Relaxed surfaces of B (Pnnm)

Miller indices refer to the conventional cell with roughly a = 5.0 Å, b = 5.6 Å, c = 6.9 Å. A slab's termination, or an adsorbate's site, needn't be the most stable one. Unless it was free, the lattice is the bulk crystal's, which may come from another functional.

A (012) slab (B112), relaxed in r2SCAN+rVV10:
112
Lattice="5.0289 0 0 0 13.164 0 0 0 24.839" pbc="T T F"
B 4.91 4.024 6.911
B 3.394 4.92 6.853
B 0.442 11.784 6.89
B 3.988 11.185 7.045
B 1.593 12.906 6.997
B 1.669 4.358 7.129
B 1.019 2.838 7.226
B 0.608 1.155 7.282
B 4.105 6.429 7.256
B 4.49 2.35 7.436
B 0.527 7.298 7.366
B 3.313 9.726 7.448
B 4.175 8.265 7.646
B 3.153 12.642 7.67
B 4 0.902 7.812
B 0.683 5.686 7.865
B 1.864 9.989 8.349
B 1.533 11.776 8.393
B 0.791 8.57 8.476
B 1.672 6.993 8.623
B 3.22 11.135 8.613
B 1.183 0.241 8.735
B 3.329 7.073 8.695
B 1.877 3.244 8.758
B 4.202 5.546 8.838
B 3.382 2.326 8.891
B 3.34 4.1 9.294
B 4.25 8.401 9.398
B 1.88 1.593 9.464
B 3.28 9.752 9.601
B 0.761 5.876 9.658
B 0.803 7.691 10.034
B 1.743 4.406 10.123
B 1.564 9.396 10.087
B 0.877 2.855 10.196
B 4.268 6.823 10.197
B 0.691 12.274 10.166
B 4.252 2.9 10.275
B 4.163 11.333 10.311
B 3.376 1.381 10.4
B 0.687 10.615 10.839
B 4.218 13.117 10.791
B 3.295 4.192 11.035
B 1.788 1.726 11.213
B 0.802 0.218 11.632
B 1.732 3.515 11.597
B 0.876 5.209 11.634
B 1.801 8.066 11.597
B 1.681 11.854 11.637
B 3.295 2.599 11.749
B 4.19 5.401 11.743
B 3.352 7.148 11.738
B 3.339 11.878 11.746
B 4.222 10.354 11.818
B 3.329 8.931 12.234
B 1.784 6.447 12.289
B 4.299 13.144 12.55
B 0.814 10.66 12.605
B 1.707 9.237 13.021
B 1.676 1.026 13.096
B 0.781 3.828 13.09
B 0.824 7.712 13.093
B 0.838 12.442 13.101
B 3.391 1.218 13.205
B 4.246 2.912 13.242
B 3.316 6.209 13.207
B 4.196 7.737 13.202
B 4.315 11.524 13.242
B 4.302 4.701 13.626
B 0.781 2.235 13.804
B 1.704 6.473 14.048
B 3.202 8.975 14
B 0.861 5.045 14.439
B 1.649 8.258 14.528
B 1.737 3.527 14.564
B 3.391 3.572 14.643
B 1.753 12.768 14.642
B 4.257 2.021 14.716
B 3.205 7.317 14.673
B 4.078 10.194 14.751
B 3.318 11.9 14.805
B 3.275 0.55 15.181
B 0.766 9.839 15.238
B 4.394 4.833 15.375
B 1.735 11.189 15.441
B 0.825 2.327 15.545
B 0.868 4.101 15.948
B 1.688 0.88 16.001
B 4.392 3.183 16.081
B 3.697 6.186 16.104
B 0.814 12.518 16.144
B 0.706 8.455 16.226
B 4.186 12.598 16.216
B 4.048 7.815 16.446
B 3.305 11.021 16.363
B 4.378 9.602 16.49
B 3.198 0.74 16.974
B 1.485 5.525 17.027
B 0.639 6.948 17.169
B 1.661 11.326 17.193
B 1.976 4.077 17.403
B 0.798 9.864 17.391
B 3.041 12.293 17.473
B 3.534 3.589 17.613
B 3.122 5.272 17.557
B 1.59 13.162 17.583
B 4.183 2.068 17.71
B 4.107 6.685 17.842
B 1.474 8.406 17.794
B 2.395 2.403 17.928
B 2.956 7.806 17.949
B 0.879 1.506 17.986

A (102) slab (B112), relaxed in r2SCAN+rVV10:
112
Lattice="5.5966 0 0 0 12.2132 0 0 0 24.5146" pbc="T T F"
B 2.788 3.739 6.899
B 3.537 10.68 7.004
B 5.354 10.832 6.964
B 5.109 1.416 7.071
B 4.118 2.786 7.069
B 4.312 12.099 7.08
B 5.391 7.721 7.27
B 2.808 9.159 7.308
B 0.414 0.071 7.379
B 1.405 8.236 7.503
B 1.774 5.079 7.569
B 0.014 9.351 7.661
B 1.346 3.469 7.805
B 0.793 6.463 7.857
B 3.445 5.264 7.985
B 4.125 8.457 8.099
B 5.482 2.755 8.175
B 2.71 2.598 8.302
B 4.484 6.631 8.272
B 4.045 3.73 8.534
B 3.164 11.735 8.494
B 0.005 1.034 8.883
B 1.489 12.147 8.926
B 2.402 4.165 9.006
B 1.215 9.189 8.97
B 2.775 1.15 9.102
B 1.559 7.429 9.119
B 5 9.393 9.363
B 2.178 10.53 9.418
B 4.256 0.356 9.627
B 0.108 6.546 9.591
B 4.382 7.733 9.742
B 2.885 6.713 9.809
B 3.971 10.793 9.839
B 5.158 3.573 9.964
B 0.468 8.165 10.257
B 1.527 0.982 10.363
B 1.273 3.98 10.438
B 0.012 5.201 10.575
B 2.739 5.168 10.575
B 1.242 11.438 10.572
B 3.328 1.239 10.82
B 0.565 2.353 10.852
B 4.123 4.427 11.13
B 2.727 10.629 11.079
B 5.473 10.708 11.166
B 4.382 2.646 11.3
B 3.33 7.673 11.319
B 4.007 11.828 11.256
B 2.277 0.002 11.73
B 1.259 4.984 11.828
B 1.575 8.034 11.774
B 1.529 3.227 12.028
B 0.107 9.201 11.952
B 2.843 9.255 11.98
B 2.312 6.394 12.212
B 5.11 5.292 12.303
B 0.044 2.432 12.535
B 4.327 8.46 12.487
B 2.906 2.485 12.563
B 4.374 3.653 12.741
B 4.058 6.702 12.686
B 5.075 11.684 12.784
B 0.532 4.014 13.195
B 1.584 9.04 13.214
B 2.675 0.978 13.349
B 1.209 12.071 13.258
B 5.525 1.057 13.435
B 1.324 7.259 13.385
B 3.363 9.334 13.663
B 0.53 10.447 13.695
B 4.04 0.249 13.942
B 2.811 6.485 13.939
B 5.538 6.519 13.94
B 4.071 7.706 14.076
B 4.325 10.704 14.152
B 3.266 3.521 14.257
B 2.359 8.113 14.551
B 1.172 0.894 14.676
B 0.087 4.973 14.706
B 1.584 3.953 14.773
B 2.906 5.14 14.923
B 1.457 11.33 14.888
B 4.976 1.157 15.097
B 2.201 2.293 15.152
B 4.358 4.257 15.396
B 5.573 10.537 15.413
B 4.013 2.498 15.545
B 5.2 7.521 15.509
B 2.803 10.652 15.632
B 4.287 11.753 15.588
B 1.246 7.956 15.981
B 0.365 12.165 16.021
B 1.686 5.056 16.243
B 5.509 9.088 16.213
B 2.683 8.931 16.339
B 1.327 3.229 16.416
B 0.646 6.422 16.53
B 3.592 5.223 16.657
B 4.145 8.217 16.709
B 2.812 2.335 16.854
B 4.572 6.608 16.946
B 4.203 3.451 17.012
B 3.212 11.615 17.136
B 0.01 2.528 17.207
B 2.592 3.965 17.245
B 1.32 8.901 17.446
B 2.311 10.271 17.444
B 1.514 11.8 17.435
B 0.738 1.006 17.511
B 2.556 0.855 17.551
B 5.587 7.948 17.615

A (112) slab (B196), relaxed in r2SCAN+rVV10 with the first 72 atoms held:
196
Lattice="7.524 0 0 -0.8017 10.1967 0 0 0 30.3466" pbc="T T F"
B -0.228 6.119 12.148
B 2.611 2.639 12.218
B 4.747 4.747 12.234
B 4.282 9.887 12.195
B 7.145 1.738 12.266
B 1.708 8.495 12.299
B 6.474 4.54 12.426
B 5.343 1.406 12.573
B 2.982 7.229 12.69
B 1.852 4.095 12.838
B 6.618 0.139 12.964
B 3.579 3.888 13.029
B 5.715 5.995 13.045
B 1.18 6.897 12.997
B 1.03 2.516 13.115
B 3.242 8.944 13.068
B 3.935 2.193 13.414
B 6.333 8.563 13.421
B 2.354 1.289 13.469
B 6.897 3.358 13.52
B 0.456 8.381 13.59
B 1.708 9.676 13.575
B 2.455 6.411 14.23
B 3.707 7.706 14.215
B 5.592 2.533 14.284
B 2.611 4.601 14.336
B 1.03 3.697 14.391
B 5.354 7.524 14.384
B 3.935 3.374 14.689
B 0.921 7.143 14.736
B 1.386 2.003 14.775
B 5.871 5.751 14.841
B 2.982 9.19 14.808
B 5.972 10.092 14.76
B 3.113 1.795 14.967
B 1.18 8.859 15.115
B 7.145 4.484 15.232
B 6.014 1.35 15.379
B 5.343 4.152 15.539
B 2.455 7.592 15.505
B 0.218 1.143 15.571
B 2.354 3.251 15.587
B -0.119 6.2 15.61
B 4.391 9.968 15.657
B 2.972 5.819 15.963
B 5.715 8.742 16.01
B -0.228 9.646 15.956
B 3.536 0.613 16.062
B 4.619 5.637 16.131
B 5.871 6.932 16.116
B 6.618 3.666 16.772
B 0.346 4.962 16.757
B 1.429 9.985 16.826
B 5.193 0.953 16.932
B 6.774 1.857 16.878
B 1.993 4.779 16.926
B 0.573 0.63 17.231
B 5.084 4.399 17.278
B -0.379 6.446 17.35
B 2.611 7.347 17.302
B 4.747 9.455 17.317
B 2.51 3.007 17.383
B 6.474 9.248 17.509
B 5.343 6.114 17.657
B 3.784 1.74 17.773
B 1.852 8.803 17.921
B 6.618 4.847 18.047
B 6.516 0.507 18.128
B 1.982 1.408 18.08
B 3.579 8.596 18.113
B 4.044 3.455 18.152
B 1.03 7.224 18.199
B 0.374 4.59 6.371
B 6.952 5.84 6.363
B 5.994 4.338 6.542
B 4.731 0.077 6.918
B 3.915 1.401 6.892
B 0.604 0.355 7.123
B 7.09 1.488 7.073
B 4.495 4.637 7.079
B 6.365 7.163 7.054
B 5.609 10.11 7.098
B 1.528 3.702 7.167
B 6.061 2.788 7.283
B 1.767 8.054 7.402
B 2.762 2.432 7.513
B 5.755 5.635 7.74
B 5.731 8.546 7.709
B 0.936 9.508 7.7
B 3.106 4.17 7.824
B 2.731 9.404 7.787
B 5.509 1.263 7.918
B 1.063 2.109 7.941
B 4.819 7.09 7.893
B 0.19 7.897 8.025
B 3.149 7.626 8.285
B 6.308 4.067 8.439
B 1.55 6.679 8.428
B 0.442 3.712 8.538
B 1.715 4.981 8.499
B 5.224 2.649 8.82
B 3.614 2.96 9.003
B 2.373 1.664 9.127
B 4.747 8.178 9.249
B 1.772 10.08 9.19
B 0.191 9.184 9.327
B 3.099 8.907 9.526
B 5.858 1.059 9.749
B 0.884 2.441 9.681
B 2.988 4.441 9.684
B 5.982 5.284 9.716
B 0.554 7.49 9.683
B 2.308 7.298 9.887
B 1.225 4.148 10.052
B 6.391 9.975 10.13
B 5.217 6.807 10.234
B 2.459 2.862 10.396
B 4.599 9.646 10.409
B 7.363 1.516 10.536
B 6.94 6.594 10.472
B 1.556 8.76 10.462
B 4.378 5.219 10.557
B 2.972 1.148 10.903
B -0.22 4.916 10.908
B 4.624 0.942 11.021
B 5.854 2.253 11.048
B 5.715 3.977 10.987
B 2.733 6.123 10.993
B 0.336 0.263 11.677
B 1.432 5.267 11.734
B 5.826 9.158 11.683
B 1.987 0.075 11.817
B 4.388 6.436 11.824
B 5.969 7.34 11.76
B 7.14 3.071 18.529
B 3.937 6.906 18.523
B 2.357 6.003 18.587
B -0.631 8.075 18.613
B 1.267 2.883 18.669
B 2.499 4.185 18.663
B 3.274 0.893 19.299
B 4.503 2.204 19.325
B 6.156 1.997 19.443
B 5.592 7.22 19.354
B 1.021 8.426 19.438
B 2.61 9.365 19.36
B 1.765 1.63 19.811
B 3.947 8.124 19.79
B 3.727 3.697 19.938
B 6.77 4.582 19.885
B 1.385 6.749 19.875
B 6.669 0.284 19.951
B 3.108 6.536 20.113
B 1.935 3.367 20.216
B -0.424 9.195 20.295
B 6.018 6.045 20.46
B 3.269 2.087 20.598
B 2.343 8.059 20.631
B 0.719 0.705 20.666
B 0.248 5.852 20.663
B 5.338 8.901 20.662
B 5.227 4.436 20.82
B 0.61 4.159 21.019
B 3.579 5.164 21.097
B 6.754 1.482 21.22
B 6.553 3.263 21.156
B 5.514 0.186 21.344
B 3.904 0.497 21.526
B 6.61 8.361 21.848
B 0.36 9.631 21.809
B 6.776 6.664 21.918
B 2.018 9.276 21.907
B 5.176 5.716 22.062
B 0.612 5.446 22.321
B 0.54 1.037 22.405
B 3.619 1.883 22.428
B 3.507 6.253 22.454
B 5.219 9.173 22.523
B -0.135 3.835 22.647
B 5.595 3.938 22.56
B 2.595 4.796 22.637
B 2.571 7.707 22.607
B 6.365 0.713 22.833
B 6.559 5.288 22.945
B 3.067 0.358 23.064
B 1 2.791 23.224
B 2.717 3.233 23.249
B -0.727 9.641 23.18
B 2.037 1.658 23.274
B 1.961 6.179 23.293
B 3.831 8.706 23.268
B 4.397 3.069 23.428
B 5.213 1.745 23.455
B 2.332 9.005 23.804
B 1.373 7.502 23.983
B 0.428 8.752 23.975
